Relaxed crystal structures

CsFeVO4 (I-4), relaxed in r2SCAN:
{"group": "I-4", "cell": {"a": 5.879, "c": 8.237}, "sites": [["Cs", "2a", 0, 0, 0], ["V", "2b", 0, 0, 0.5], ["Fe", "2d", 0, 0.5, 0.75], ["O", "8g", 0.4665, 0.2615, 0.121]]}

CsFeVO4 (C2), relaxed in r2SCAN+U:
{"group": "C2", "cell": {"a": 8.372, "b": 7.869, "c": 5.949, "beta": 134.25}, "sites": [["Cs", "2a", 0, 0, 0], ["Fe", "2b", 0, 0.248, 0.5], ["V", "2a", 0, 0.5, 0], ["O", "4c", 0.0692, 0.3735, 0.8442], ["O", "4c", 0.2223, 0.6265, 0.2879]]}
